Relaxed structures from a DFT study of interstitial Si at the C core of the basal 90° Shockley partial in SiC (P63mc)

They can include metastable forms and reference structures, such as a clean host or a free molecule. Learned potentials proposed many of the starting structures, and made any amorphous part.

The defect in the dipole's cell (C448Si449), relaxed in r2SCAN:
897
Lattice="19.5527 -20.1928 -1.5565 17.7566 20.1928 1.5522 0 0 12.3107" pbc="T T T"
Si 8.965 -2.353 -0.136
C 17.577 -17.963 -0.01
Si 19.369 -17.34 -0.004
C 19.456 -15.447 -0.007
Si 15.94 -14.791 -0.01
Si 21.245 -14.821 -0.007
C 15.97 -12.901 -0.011
C 21.284 -12.918 -0.012
Si 14.206 -12.27 -0.01
Si 19.512 -12.285 -0.011
Si 24.857 -12.31 -0.017
C 14.203 -10.396 -0.011
C 19.518 -10.392 -0.013
C 24.866 -10.397 -0.015
Si 12.427 -9.787 -0.011
Si 17.739 -9.761 -0.012
Si 23.083 -9.754 -0.013
Si 28.432 -9.756 -0.017
C 12.408 -7.913 -0.015
C 17.715 -7.868 -0.014
C 23.073 -7.843 -0.013
C 28.439 -7.828 -0.011
Si 8.876 -7.352 -0.016
Si 14.165 -7.275 -0.013
Si 19.485 -7.238 -0.014
Si 24.854 -7.197 -0.011
Si 30.23 -7.201 -0.018
C 8.877 -5.495 -0.03
C 14.121 -5.397 -0.014
C 19.431 -5.348 -0.016
C 24.825 -5.285 -0.007
C 30.254 -5.285 -0.021
Si 10.632 -4.876 -0.012
Si 5.39 -4.831 -0.006
Si 15.867 -4.743 -0.015
Si 21.197 -4.706 -0.016
Si 32.074 -4.686 -0.01
Si 26.614 -4.617 0.028
C 10.64 -3.041 -0.014
C 5.457 -2.948 0.002
C 15.768 -2.852 -0.015
C 21.084 -2.811 -0.021
C 32.155 -2.781 -0.014
Si 3.756 -2.249 0.019
Si 13.982 -2.248 -0.015
Si 19.266 -2.197 -0.02
Si 24.639 -2.117 0.007
Si 30.369 -2.105 -0.028
C 13.798 -0.358 -0.011
C 3.958 -0.348 0.047
C 19.069 -0.312 -0.025
C 35.993 -0.303 -0.001
C 26.56 -2.683 0.088
Si 5.775 0.262 0.068
Si 27.17 0.536 0.368
Si 9.438 0.289 0.997
Si 25.08 0.531 1.398
C 9.03 2.15 1.393
C 20.232 -17.98 1.539
C 22.124 -15.465 1.533
C 16.807 -15.429 1.529
Si 18.585 -14.805 1.529
Si 23.926 -14.848 1.527
C 13.327 -12.88 1.529
C 18.622 -12.909 1.527
C 23.955 -12.937 1.524
Si 16.856 -12.276 1.527
Si 22.179 -12.293 1.526
C 11.55 -10.41 1.53
C 16.857 -10.392 1.526
C 22.19 -10.392 1.526
C 27.54 -10.404 1.521
Si 9.772 -9.816 1.528
Si 15.081 -9.769 1.528
Si 20.406 -9.759 1.526
Si 25.76 -9.752 1.524
C 9.764 -7.955 1.518
C 15.056 -7.885 1.527
C 20.387 -7.859 1.526
C 25.759 -7.83 1.527
Si 11.524 -7.324 1.529
Si 16.818 -7.251 1.526
Si 22.164 -7.224 1.526
Si 27.545 -7.185 1.533
C 6.253 -5.478 1.525
C 11.501 -5.462 1.531
C 16.766 -5.366 1.524
C 22.114 -5.33 1.525
C 27.552 -5.266 1.544
Si 8.02 -4.866 1.496
Si 13.232 -4.776 1.525
Si 18.522 -4.724 1.523
Si 23.888 -4.676 1.529
Si 29.379 -4.653 1.532
C 8.066 -2.979 1.453
C 13.154 -2.883 1.527
C 18.413 -2.831 1.52
C 23.773 -2.782 1.53
C 29.449 -2.757 1.533
Si 6.327 -2.376 1.543
Si 11.375 -2.3 1.521
Si 16.615 -2.212 1.521
Si 21.936 -2.176 1.524
Si 33.108 -2.171 1.53
C 11.146 -0.403 1.531
C 16.432 -0.326 1.518
C 21.696 -0.294 1.52
C 33.352 -0.278 1.504
Si 14.636 0.3 1.519
Si 19.899 0.327 1.525
Si 35.152 0.338 1.529
Si 29.923 0.396 1.525
C 14.415 2.193 1.512
C 19.731 2.219 1.529
C 24.914 2.383 1.548
Si 5.19 2.82 1.545
Si 10.801 2.804 1.489
Si 16.177 2.833 1.521
Si 21.475 2.861 1.532
Si 31.858 2.897 1.545
C 5.253 4.713 1.537
C 10.714 4.695 1.516
C 16.084 4.722 1.529
C 21.401 4.745 1.54
C 31.922 4.782 1.544
Si 7.071 5.299 1.523
Si 12.492 5.341 1.526
Si 17.85 5.359 1.533
Si 23.151 5.397 1.549
Si 28.429 5.457 1.549
C 7.085 7.227 1.532
C 12.455 7.246 1.534
C 17.804 7.252 1.539
C 23.119 7.274 1.549
C 28.428 7.321 1.545
Si 10.661 7.865 1.531
Si 16.02 7.876 1.536
Si 21.343 7.88 1.545
C 10.659 9.781 1.538
C 16.007 9.769 1.541
C 21.325 9.757 1.546
C 26.642 9.767 1.545
Si 14.23 10.41 1.54
Si 19.555 10.39 1.545
Si 24.867 10.371 1.546
C 24.864 12.237 1.545
C 14.246 12.314 1.545
C 19.563 12.28 1.549
Si 16.033 12.931 1.548
C 2.865 -2.879 1.555
Si 27.657 -2.092 1.606
C 6.554 -0.493 1.583
C 1.317 -0.319 1.558
Si 3.116 0.302 1.57
C 3.356 2.195 1.559
C 30.084 2.289 1.559
Si 26.665 2.989 1.6
C 26.668 4.844 1.574
Si 26.652 7.909 1.551
Si 21.338 12.887 1.55
C 16.084 14.824 1.553
C 21.373 14.767 1.555
Si 17.878 15.446 1.556
C 17.986 17.343 1.564
Si 16.241 17.995 1.558
C 28.153 -0.239 1.736
C 7.981 -0.277 1.899
C 8.878 -5.515 3.036
Si 24.68 -2.121 3.039
C 13.801 -0.342 3.047
C 24.411 -0.239 2.995
C 30.815 -0.247 3.016
Si 11.998 0.276 3.033
Si 22.556 0.357 3.04
C 11.731 2.174 3.035
Si 8.029 2.661 2.997
C 7.99 4.614 3.041
C 17.573 -17.962 3.068
Si 19.366 -17.339 3.072
C 19.453 -15.445 3.069
Si 15.95 -14.778 3.068
Si 21.243 -14.82 3.068
C 15.976 -12.893 3.068
C 21.282 -12.918 3.065
Si 14.208 -12.272 3.069
Si 19.51 -12.284 3.066
Si 24.86 -12.312 3.058
C 14.204 -10.398 3.068
C 19.518 -10.392 3.066
C 24.868 -10.398 3.062
Si 12.429 -9.789 3.069
Si 17.739 -9.762 3.066
Si 23.084 -9.755 3.064
Si 28.433 -9.755 3.062
C 12.411 -7.918 3.068
C 17.714 -7.869 3.065
C 23.073 -7.844 3.065
C 28.439 -7.827 3.072
Si 8.88 -7.366 3.051
Si 14.165 -7.272 3.065
Si 19.484 -7.239 3.065
Si 24.855 -7.198 3.065
Si 30.231 -7.201 3.074
C 14.122 -5.392 3.063
C 19.429 -5.35 3.064
C 24.827 -5.288 3.065
C 30.256 -5.286 3.084
Si 5.384 -4.881 3.066
Si 10.618 -4.845 3.061
Si 15.868 -4.739 3.062
Si 21.195 -4.707 3.064
Si 32.08 -4.694 3.076
Si 26.617 -4.62 3.073
C 5.45 -3.019 3.064
C 10.58 -2.961 3.061
C 15.771 -2.847 3.06
C 21.078 -2.816 3.062
C 32.175 -2.8 3.081
C 26.568 -2.688 3.076
Si 8.807 -2.465 3.084
Si 3.768 -2.265 3.094
Si 13.986 -2.232 3.058
Si 19.262 -2.198 3.063
Si 30.406 -2.11 3.07
C 3.953 -0.358 3.113
C 19.053 -0.314 3.059
C 35.99 -0.301 3.081
Si 0.492 0.321 3.103
Si 5.721 0.303 3.062
Si 17.259 0.315 3.063
Si 32.557 0.363 3.054
C 6.101 2.164 3.058
C 17.081 2.209 3.063
C 22.358 2.243 3.074
C 32.709 2.258 3.078
C 27.529 2.377 3.147
Si 2.491 2.831 3.1
Si 13.503 2.82 3.054
Si 18.834 2.844 3.066
Si 24.074 2.925 3.097
Si 34.484 2.874 3.079
Si 29.278 3 3.093
C 13.408 4.713 3.064
C 18.749 4.73 3.073
C 24.034 4.795 3.099
C 29.302 4.852 3.084
Si 9.783 5.299 3.055
Si 15.181 5.353 3.07
Si 20.507 5.37 3.078
Si 25.786 5.44 3.107
Si 31.072 5.439 3.083
C 9.766 7.223 3.068
C 15.134 7.253 3.076
C 20.465 7.256 3.081
C 25.771 7.305 3.094
Si 7.983 7.869 3.069
Si 13.346 7.879 3.074
Si 18.687 7.876 3.079
Si 23.994 7.894 3.088
Si 29.312 7.919 3.085
C 13.335 9.78 3.079
C 18.669 9.761 3.082
C 23.981 9.758 3.084
Si 11.554 10.427 3.078
Si 16.897 10.4 3.081
Si 22.208 10.379 3.085
C 11.564 12.349 3.083
C 16.911 12.297 3.086
C 22.211 12.258 3.088
Si 23.989 12.849 3.082
Si 18.69 12.912 3.088
Si 13.361 12.955 3.084
C 18.739 14.802 3.094
C 13.404 14.855 3.087
Si 20.522 15.415 3.096
Si 15.212 15.468 3.091
C 15.317 17.367 3.094
Si 18.891 17.975 3.104
C 8.416 -0.631 3.234
Si 27.875 0.565 3.441
Si 9.477 0.203 4.481
Si 29.966 0.542 4.473
C 9.011 2.087 4.539
C 20.231 -17.978 4.608
C 22.123 -15.463 4.604
C 16.804 -15.431 4.607
Si 18.583 -14.806 4.608
Si 23.925 -14.846 4.597
C 13.324 -12.887 4.608
C 18.622 -12.909 4.606
C 23.955 -12.935 4.596
Si 16.855 -12.276 4.607
Si 22.179 -12.292 4.602
C 11.55 -10.41 4.608
C 16.856 -10.392 4.606
C 22.19 -10.392 4.603
C 27.539 -10.406 4.597
Si 9.773 -9.816 4.607
Si 15.08 -9.767 4.606
Si 20.407 -9.758 4.604
Si 25.76 -9.751 4.601
C 9.762 -7.954 4.599
C 15.055 -7.882 4.605
C 20.389 -7.857 4.603
C 25.758 -7.828 4.605
Si 11.52 -7.316 4.602
Si 16.818 -7.249 4.604
Si 22.166 -7.221 4.603
Si 27.54 -7.176 4.611
C 6.229 -5.518 4.617
C 11.496 -5.447 4.598
C 16.764 -5.364 4.603
C 22.121 -5.324 4.603
C 27.53 -5.242 4.623
Si 8.017 -4.988 4.602
Si 13.232 -4.771 4.599
Si 18.52 -4.723 4.602
Si 23.899 -4.669 4.602
Si 29.333 -4.602 4.608
C 8.042 -3.191 4.591
C 2.877 -2.88 4.636
C 13.159 -2.881 4.595
C 18.407 -2.83 4.602
C 23.807 -2.767 4.593
Si 6.314 -2.576 4.64
C 29.331 -2.628 4.605
Si 11.39 -2.285 4.59
Si 16.607 -2.211 4.602
Si 21.948 -2.174 4.595
Si 33.119 -2.172 4.611
C 11.242 -0.388 4.569
C 1.355 -0.321 4.647
C 16.415 -0.324 4.604
C 21.696 -0.294 4.571
C 33.353 -0.28 4.609
Si 14.61 0.301 4.603
Si 19.897 0.327 4.589
Si 35.15 0.339 4.621
Si 25.12 0.384 4.595
C 3.38 2.185 4.639
C 14.414 2.197 4.6
C 19.726 2.219 4.605
C 24.961 2.282 4.628
C 30.141 2.392 4.621
Si 5.223 2.781 4.635
Si 10.793 2.788 4.577
Si 16.177 2.833 4.604
Si 21.468 2.862 4.61
Si 31.891 2.939 4.619
C 5.268 4.687 4.619
C 10.709 4.684 4.596
C 16.085 4.723 4.609
C 21.398 4.746 4.617
C 26.666 4.83 4.649
C 31.941 4.811 4.62
Si 7.083 5.284 4.588
Si 12.491 5.337 4.603
Si 17.851 5.358 4.613
Si 23.145 5.41 4.626
Si 28.429 5.446 4.632
C 7.088 7.219 4.602
C 12.454 7.244 4.61
C 17.805 7.252 4.617
C 23.116 7.282 4.626
C 28.428 7.314 4.626
Si 10.662 7.867 4.609
Si 16.022 7.878 4.616
Si 21.34 7.881 4.621
Si 26.653 7.908 4.63
C 10.66 9.782 4.616
C 16.007 9.77 4.62
C 21.322 9.755 4.622
C 26.644 9.766 4.622
Si 14.23 10.412 4.619
Si 19.551 10.387 4.623
Si 24.866 10.368 4.623
C 24.861 12.234 4.622
C 14.246 12.317 4.623
C 19.558 12.273 4.626
Si 16.034 12.931 4.625
Si 21.331 12.873 4.628
C 21.364 14.748 4.632
C 16.085 14.825 4.629
Si 17.88 15.447 4.634
C 17.99 17.346 4.642
Si 16.241 17.995 4.636
Si 27.376 -2.065 4.671
Si 7.088 -0.51 4.707
Si 3.18 0.293 4.675
Si 26.671 2.971 4.674
C 26.894 -0.234 4.796
C 8.664 -0.58 5.897
C 17.576 -17.962 6.142
Si 19.368 -17.339 6.146
C 19.455 -15.446 6.145
Si 15.939 -14.791 6.146
Si 21.244 -14.82 6.144
C 15.97 -12.9 6.145
C 21.283 -12.917 6.142
Si 14.206 -12.27 6.145
Si 19.511 -12.284 6.143
Si 24.855 -12.307 6.134
C 14.202 -10.396 6.144
C 19.518 -10.392 6.143
C 24.865 -10.395 6.139
Si 12.426 -9.786 6.147
Si 17.739 -9.76 6.143
Si 23.082 -9.753 6.141
Si 28.432 -9.757 6.137
C 12.405 -7.91 6.145
C 17.715 -7.867 6.142
C 23.073 -7.843 6.143
C 28.439 -7.828 6.145
Si 8.884 -7.383 6.15
Si 14.162 -7.269 6.143
Si 19.485 -7.237 6.142
Si 24.855 -7.196 6.144
Si 30.23 -7.202 6.137
C 8.886 -5.545 6.145
C 14.116 -5.388 6.141
C 19.431 -5.348 6.141
C 24.825 -5.285 6.148
C 30.254 -5.285 6.134
Si 10.617 -4.845 6.134
Si 15.863 -4.738 6.141
Si 21.196 -4.705 6.14
Si 32.074 -4.686 6.145
C 10.587 -2.971 6.121
C 15.76 -2.846 6.14
C 21.083 -2.81 6.136
C 32.155 -2.781 6.14
Si 8.83 -2.43 6.076
Si 13.972 -2.233 6.14
Si 19.263 -2.196 6.139
Si 30.368 -2.106 6.127
C 13.771 -0.346 6.148
C 19.06 -0.311 6.139
C 24.235 -0.263 6.098
C 30.636 -0.214 6.079
Si 11.969 0.272 6.145
Si 17.248 0.315 6.147
Si 22.492 0.348 6.121
Si 32.489 0.374 6.125
C 11.718 2.166 6.128
C 17.077 2.208 6.147
C 22.35 2.243 6.144
Si 8.014 2.703 6.1
Si 13.491 2.815 6.14
Si 18.833 2.841 6.148
C 7.984 4.636 6.12
C 13.402 4.708 6.144
Si 9.78 5.299 6.135
Si 15.176 5.35 6.149
C 9.766 7.223 6.146
Si 7.982 7.867 6.143
Si 5.377 -4.888 6.177
Si 26.614 -4.617 6.184
C 5.438 -3.025 6.205
C 26.56 -2.683 6.244
Si 3.775 -2.263 6.185
Si 24.639 -2.117 6.162
C 4.049 -0.36 6.235
C 36.002 -0.303 6.152
Si 0.491 0.322 6.169
C 6.121 2.167 6.207
C 32.697 2.259 6.156
C 27.517 2.352 6.225
Si 2.488 2.834 6.168
Si 24.069 2.93 6.15
Si 29.27 2.947 6.176
Si 34.479 2.871 6.159
C 18.748 4.728 6.153
C 24.032 4.798 6.157
C 29.296 4.82 6.17
Si 20.507 5.368 6.157
Si 25.786 5.437 6.181
Si 31.065 5.427 6.161
C 15.132 7.249 6.153
C 20.465 7.255 6.16
C 25.771 7.303 6.171
Si 13.344 7.874 6.153
Si 18.686 7.874 6.159
Si 23.994 7.892 6.166
Si 29.312 7.92 6.162
C 13.336 9.776 6.157
C 18.668 9.758 6.161
C 23.98 9.756 6.163
Si 11.556 10.422 6.157
Si 16.896 10.399 6.161
Si 22.204 10.368 6.163
C 22.2 12.241 6.166
C 11.57 12.337 6.162
C 16.91 12.297 6.164
Si 23.974 12.822 6.166
Si 18.69 12.91 6.166
Si 13.364 12.952 6.164
C 18.74 14.801 6.171
C 13.41 14.851 6.169
Si 20.526 15.41 6.176
Si 15.216 15.467 6.17
C 15.324 17.365 6.174
Si 18.902 17.975 6.184
Si 5.905 0.284 6.435
Si 27.17 0.536 6.522
Si 9.23 0.195 7.468
C 8.016 -3.088 7.615
Si 25.081 0.532 7.553
C 8.962 2.1 7.615
C 20.226 -17.978 7.688
Si 22.035 -17.358 7.691
C 22.12 -15.461 7.684
C 16.807 -15.429 7.684
Si 18.585 -14.805 7.684
Si 23.919 -14.838 7.679
C 13.328 -12.88 7.685
C 18.623 -12.909 7.682
C 23.953 -12.929 7.677
Si 16.856 -12.276 7.682
Si 22.177 -12.29 7.68
C 11.55 -10.412 7.686
C 16.857 -10.392 7.681
C 22.188 -10.39 7.681
C 27.539 -10.405 7.675
Si 9.773 -9.818 7.692
Si 15.081 -9.769 7.682
Si 20.405 -9.758 7.681
Si 25.759 -9.751 7.678
C 9.764 -7.958 7.692
C 15.056 -7.884 7.679
C 20.387 -7.858 7.681
C 25.759 -7.829 7.682
Si 11.518 -7.311 7.684
Si 16.818 -7.25 7.68
Si 22.163 -7.224 7.681
Si 27.545 -7.185 7.688
C 6.236 -5.506 7.706
C 11.488 -5.439 7.681
C 16.764 -5.364 7.678
C 22.114 -5.329 7.681
C 27.552 -5.266 7.7
Si 8.002 -4.922 7.662
Si 13.223 -4.767 7.678
Si 18.519 -4.722 7.679
Si 23.888 -4.676 7.684
Si 29.379 -4.654 7.687
C 2.864 -2.883 7.712
C 13.133 -2.874 7.675
C 18.406 -2.829 7.677
C 23.773 -2.782 7.686
C 29.449 -2.757 7.688
Si 6.328 -2.395 7.728
Si 11.35 -2.278 7.661
Si 16.602 -2.21 7.679
Si 21.936 -2.176 7.68
Si 33.107 -2.171 7.684
C 11.069 -0.392 7.657
C 1.328 -0.32 7.709
C 16.391 -0.325 7.689
C 21.695 -0.294 7.676
C 33.351 -0.278 7.656
Si 3.135 0.299 7.729
Si 14.569 0.295 7.701
Si 19.898 0.328 7.682
Si 35.15 0.339 7.679
Si 29.923 0.396 7.68
C 3.355 2.194 7.707
C 14.396 2.189 7.687
C 19.731 2.219 7.685
C 30.083 2.289 7.714
C 24.915 2.383 7.703
Si 5.185 2.816 7.711
Si 10.757 2.763 7.662
Si 16.165 2.827 7.686
Si 21.475 2.862 7.688
Si 31.858 2.897 7.7
C 5.252 4.712 7.697
C 10.694 4.668 7.677
C 16.078 4.717 7.689
C 21.401 4.745 7.697
C 26.669 4.844 7.729
C 31.922 4.782 7.7
Si 7.066 5.309 7.659
Si 12.478 5.325 7.683
Si 17.846 5.356 7.692
Si 23.151 5.397 7.705
Si 28.429 5.457 7.705
C 7.082 7.232 7.677
C 12.448 7.235 7.688
C 17.802 7.25 7.696
C 23.12 7.274 7.705
C 28.429 7.32 7.701
Si 10.659 7.863 7.689
Si 16.018 7.873 7.695
Si 21.342 7.876 7.701
Si 26.653 7.909 7.708
C 10.658 9.779 7.694
C 16.006 9.767 7.699
C 21.323 9.75 7.703
C 26.644 9.768 7.703
Si 14.229 10.408 7.698
Si 19.551 10.384 7.701
Si 24.865 10.364 7.704
C 24.86 12.227 7.706
C 14.246 12.313 7.703
C 19.556 12.271 7.705
Si 16.034 12.93 7.704
Si 21.329 12.869 7.707
C 21.359 14.743 7.713
C 16.085 14.824 7.708
Si 17.88 15.445 7.711
C 17.991 17.342 7.717
Si 16.245 17.995 7.711
Si 27.657 -2.092 7.761
Si 26.666 2.989 7.756
C 28.153 -0.239 7.892
C 6.686 -0.558 8.022
C 8.189 -0.548 8.75
Si 8.766 -2.368 9.123
C 24.413 -0.239 9.15
Si 7.93 2.735 9.144
C 17.572 -17.962 9.223
Si 19.364 -17.339 9.227
C 19.453 -15.446 9.224
Si 15.95 -14.778 9.224
Si 21.242 -14.819 9.223
C 15.977 -12.893 9.223
C 21.282 -12.917 9.22
Si 14.208 -12.272 9.224
Si 19.51 -12.284 9.222
Si 24.855 -12.303 9.213
C 14.204 -10.397 9.223
C 19.517 -10.392 9.221
C 24.865 -10.393 9.218
Si 12.428 -9.788 9.222
Si 17.738 -9.762 9.221
Si 23.082 -9.753 9.219
Si 28.431 -9.757 9.218
C 12.41 -7.915 9.217
C 17.714 -7.869 9.219
C 23.073 -7.843 9.22
C 28.438 -7.828 9.228
Si 8.877 -7.353 9.225
Si 14.165 -7.273 9.216
Si 19.484 -7.238 9.219
Si 24.855 -7.198 9.221
Si 30.23 -7.202 9.229
C 8.867 -5.495 9.215
C 14.12 -5.395 9.211
C 19.428 -5.349 9.218
C 24.828 -5.289 9.22
C 30.256 -5.286 9.239
Si 5.388 -4.842 9.246
Si 10.599 -4.823 9.21
Si 15.863 -4.739 9.216
Si 21.194 -4.707 9.219
Si 32.08 -4.694 9.231
Si 26.617 -4.62 9.228
C 10.546 -2.925 9.206
C 15.757 -2.845 9.214
C 21.076 -2.815 9.217
C 32.175 -2.8 9.235
C 26.569 -2.688 9.231
Si 13.962 -2.239 9.216
Si 19.259 -2.198 9.216
Si 24.681 -2.121 9.194
Si 30.406 -2.11 9.225
C 13.686 -0.356 9.247
C 19.048 -0.314 9.212
C 35.982 -0.301 9.229
C 30.815 -0.248 9.17
Si 0.479 0.322 9.246
Si 17.25 0.314 9.217
Si 22.559 0.358 9.194
Si 32.557 0.363 9.208
C 6.054 2.134 9.237
C 11.666 2.129 9.219
C 17.08 2.207 9.219
C 22.36 2.243 9.228
C 32.71 2.257 9.233
Si 13.46 2.79 9.224
Si 18.834 2.843 9.222
Si 34.484 2.874 9.233
Si 29.278 2.999 9.248
C 7.953 4.654 9.185
C 13.383 4.688 9.223
C 18.748 4.729 9.229
C 29.303 4.851 9.239
Si 9.762 5.287 9.212
Si 15.164 5.34 9.227
Si 20.506 5.369 9.234
Si 31.072 5.438 9.238
C 9.761 7.215 9.225
C 15.125 7.243 9.232
C 20.465 7.255 9.239
Si 7.979 7.868 9.222
Si 13.336 7.866 9.231
Si 18.685 7.874 9.236
Si 23.995 7.893 9.245
Si 29.312 7.918 9.24
C 13.332 9.772 9.236
C 18.669 9.759 9.24
C 23.98 9.756 9.243
Si 11.552 10.425 9.234
Si 16.896 10.398 9.238
Si 22.205 10.372 9.242
C 22.204 12.248 9.245
C 11.564 12.348 9.239
C 16.91 12.296 9.242
Si 23.98 12.832 9.248
Si 18.689 12.91 9.245
Si 13.361 12.955 9.239
C 13.403 14.854 9.242
Si 15.212 15.468 9.246
C 15.316 17.366 9.247
C 5.458 -2.965 9.27
Si 3.755 -2.261 9.255
C 3.929 -0.357 9.28
Si 11.803 0.228 9.266
C 27.529 2.377 9.302
Si 24.076 2.925 9.252
C 24.035 4.796 9.255
Si 25.786 5.44 9.263
C 25.772 7.305 9.25
C 18.737 14.8 9.25
Si 20.52 15.412 9.253
Si 18.893 17.974 9.258
Si 5.714 0.238 9.355
Si 27.875 0.564 9.597
Si 8.28 0.223 10.479
Si 29.967 0.542 10.628
C 11.495 -5.449 10.742
Si 8.005 -4.871 10.748
C 8.032 -3.007 10.718
C 23.807 -2.767 10.748
Si 21.949 -2.174 10.749
C 21.699 -0.295 10.723
Si 19.901 0.327 10.739
Si 25.121 0.384 10.75
C 8.778 2.093 10.667
Si 10.685 2.691 10.736
Si 7.062 5.308 10.745
C 20.226 -17.978 10.768
Si 22.034 -17.356 10.772
C 22.121 -15.46 10.763
C 16.805 -15.431 10.763
Si 18.584 -14.807 10.764
Si 23.92 -14.838 10.755
C 13.324 -12.886 10.763
C 18.623 -12.91 10.762
C 23.954 -12.93 10.753
Si 16.856 -12.276 10.762
Si 22.178 -12.29 10.758
C 11.549 -10.408 10.762
C 16.857 -10.392 10.761
C 22.189 -10.391 10.758
C 27.538 -10.406 10.755
Si 9.771 -9.812 10.765
Si 15.081 -9.768 10.76
Si 20.406 -9.757 10.759
Si 25.759 -9.751 10.757
C 9.761 -7.948 10.76
C 15.056 -7.883 10.758
C 20.388 -7.857 10.758
C 25.757 -7.828 10.761
Si 11.521 -7.316 10.751
Si 16.818 -7.25 10.758
Si 22.166 -7.221 10.759
Si 27.54 -7.176 10.766
C 6.245 -5.479 10.774
C 16.763 -5.365 10.755
C 22.121 -5.324 10.758
C 27.53 -5.242 10.779
Si 13.238 -4.79 10.753
Si 18.519 -4.723 10.756
Si 23.899 -4.669 10.757
Si 29.333 -4.602 10.764
C 2.86 -2.878 10.79
C 13.171 -2.91 10.751
C 18.405 -2.831 10.755
C 29.331 -2.628 10.76
Si 11.404 -2.359 10.763
Si 6.343 -2.308 10.798
Si 16.603 -2.213 10.753
Si 33.118 -2.172 10.767
Si 27.377 -2.065 10.826
C 1.314 -0.319 10.793
C 16.406 -0.326 10.751
C 33.352 -0.28 10.764
Si 3.114 0.299 10.815
Si 14.593 0.293 10.752
Si 35.148 0.339 10.775
C 3.352 2.192 10.791
C 14.408 2.186 10.75
C 19.729 2.219 10.758
C 24.962 2.281 10.784
C 30.142 2.392 10.777
Si 5.188 2.801 10.786
Si 16.172 2.828 10.756
Si 21.47 2.862 10.764
Si 31.892 2.939 10.774
Si 26.671 2.97 10.829
C 10.658 4.627 10.755
C 5.252 4.702 10.772
C 16.08 4.717 10.763
C 21.399 4.746 10.772
C 26.666 4.83 10.805
C 31.942 4.811 10.776
Si 12.458 5.303 10.76
Si 17.848 5.356 10.768
Si 23.145 5.41 10.781
Si 28.429 5.446 10.788
C 7.08 7.231 10.759
C 12.439 7.223 10.767
C 17.802 7.25 10.773
C 23.116 7.282 10.782
C 28.428 7.314 10.781
Si 10.655 7.862 10.764
Si 16.018 7.873 10.77
Si 21.34 7.882 10.779
Si 26.653 7.907 10.787
C 10.657 9.779 10.771
C 16.006 9.767 10.775
C 21.323 9.756 10.781
C 26.643 9.765 10.782
Si 14.229 10.409 10.773
Si 19.553 10.389 10.779
Si 24.867 10.369 10.783
C 24.863 12.234 10.785
C 14.245 12.315 10.778
C 19.561 12.278 10.783
Si 16.033 12.931 10.78
Si 21.336 12.882 10.784
C 16.083 14.825 10.785
C 21.369 14.762 10.791
Si 17.877 15.447 10.788
C 17.984 17.345 10.794
Si 16.237 17.995 10.788
C 11.039 -0.522 10.911
C 6.538 -0.406 10.882
C 26.894 -0.234 10.951
C 9.532 -0.53 11.577
C 30.637 -0.214 12.235
Si 7.948 2.744 12.249
C 24.235 -0.263 12.253
Si 12.005 0.229 12.315
Si 0.477 0.323 12.328
Si 17.263 0.315 12.287
Si 22.492 0.348 12.275
Si 32.491 0.374 12.282
C 11.706 2.13 12.265
C 6.077 2.153 12.335
C 17.083 2.207 12.294
C 22.35 2.242 12.299
C 32.698 2.259 12.312
Si 13.484 2.804 12.28
Si 18.837 2.842 12.299
Si 24.069 2.929 12.306
Si 29.27 2.947 12.331
Si 34.48 2.87 12.316
C 7.96 4.658 12.282
C 13.393 4.698 12.296
C 18.75 4.729 12.306
C 24.032 4.797 12.313
C 29.296 4.82 12.325
Si 9.767 5.296 12.292
Si 15.171 5.345 12.3
Si 20.508 5.369 12.311
Si 25.785 5.437 12.337
Si 31.065 5.428 12.316
C 9.762 7.221 12.301
C 15.129 7.246 12.307
C 20.465 7.256 12.316
C 25.77 7.303 12.326
Si 7.98 7.867 12.303
Si 13.34 7.87 12.303
Si 18.686 7.876 12.313
Si 23.994 7.893 12.322
Si 29.311 7.921 12.317
C 13.334 9.773 12.309
C 18.669 9.762 12.316
C 23.98 9.758 12.32
Si 11.555 10.421 12.31
Si 16.896 10.4 12.314
Si 22.208 10.379 12.319
C 11.57 12.337 12.316
C 16.911 12.297 12.319
C 22.21 12.258 12.322
Si 18.691 12.913 12.322
Si 23.985 12.85 12.321
Si 13.363 12.952 12.319
C 18.737 14.803 12.327
C 13.409 14.851 12.324
Si 20.52 15.418 12.33
Si 15.214 15.467 12.325
C 15.322 17.365 12.329
Si 18.886 17.976 12.337
C 27.517 2.352 12.381
